Crystal record: Ba2SbO6 (Fm-3m)

Ba2SbO6 was derived from Ba2IrO6 (Fm-3m; itself a constructed crystal) by replacing Ir by Sb.

Our DFT code relaxed the cell in r2SCAN, with our DFT code's soft PAW datasets, plane waves to 500 eV, Gaussian smearing of 0.1 eV. A copy was also relaxed with the hybrid HSE06 (our DFT code), PBEsol (our DFT code) and the hybrid HSE12s+SOC (our DFT code).

Computing times, on virtual CPUs of a shared AMD EPYC server
Method | k-points | One run
r2SCAN (our DFT code) | 6×6×6 | 24 s on 1 CPU
r2SCAN (GPAW) | 6×6×6 | not given
PBEsol (our DFT code) | 6×6×6 | 15 s on 1 CPU
TPSS (VASP) | 6×6×6 | not given
HSE06 (our DFT code) | 6×6×6 | 50 s on 4 CPUs
HSE12s+SOC (our DFT code) | 6×6×6 | 2.6 min on 16 CPUs
One run is the wall time to compute the 9-atom cell from scratch, at fixed geometry with those k-points, plus any analysis of its bands, orbitals and charges, which differs between methods.

A machine-learned potential finds that this structure, once disturbed, distorts and gains at least 57 meV per atom. HSE06 tends to make a metal's bands too wide and its moments too large, so a GGA is often nearer to measurement. HSE12s+SOC tends to make a metal's bands too wide and its moments too large, so a GGA is often nearer to measurement. HSE12s is a refit of the screened hybrid HSE06, with more exact exchange of half the range. The density of states is a broadened average over interpolated bands, and can be 20% or more from the value at the Fermi level itself.

The crystal is cubic (Fm-3m). Its primitive cell in extended XYZ format, in Å:
9
Lattice="0 4.1894 4.1894 4.1894 0 4.1894 4.1894 4.1894 0" pbc="T T T"
O 1.96 4.189 4.189
O 6.419 4.189 4.189
O 4.189 1.96 4.189
O 4.189 6.419 4.189
O 4.189 4.189 1.96
O 4.189 4.189 6.419
Ba 2.095 2.095 2.095
Ba 6.284 6.284 6.284
Sb 0 0 0

Property | Method and value
Formation energy (eV/atom) | r2SCAN gives −1.610, HSE06 gives −1.208, PBEsol gives −1.535
Volume per atom (Å³) | r2SCAN gives 16.34, HSE06 gives 16.66, PBEsol gives 15.74, HSE12s+SOC gives 16.70
Density of states at E_F (states/eV per atom) | r2SCAN gives 1.44, HSE06 gives 1.09, PBEsol gives 1.44, HSE12s+SOC gives 0.86
Highest phonon at Γ (cm⁻¹) | PBEsol gives 599

It has no band gap in r2SCAN, and the states at the Fermi level are mainly O p. It has none in HSE06 or HSE12s+SOC either.

At 0 K, PBEsol finds almost no stiffness against one strain.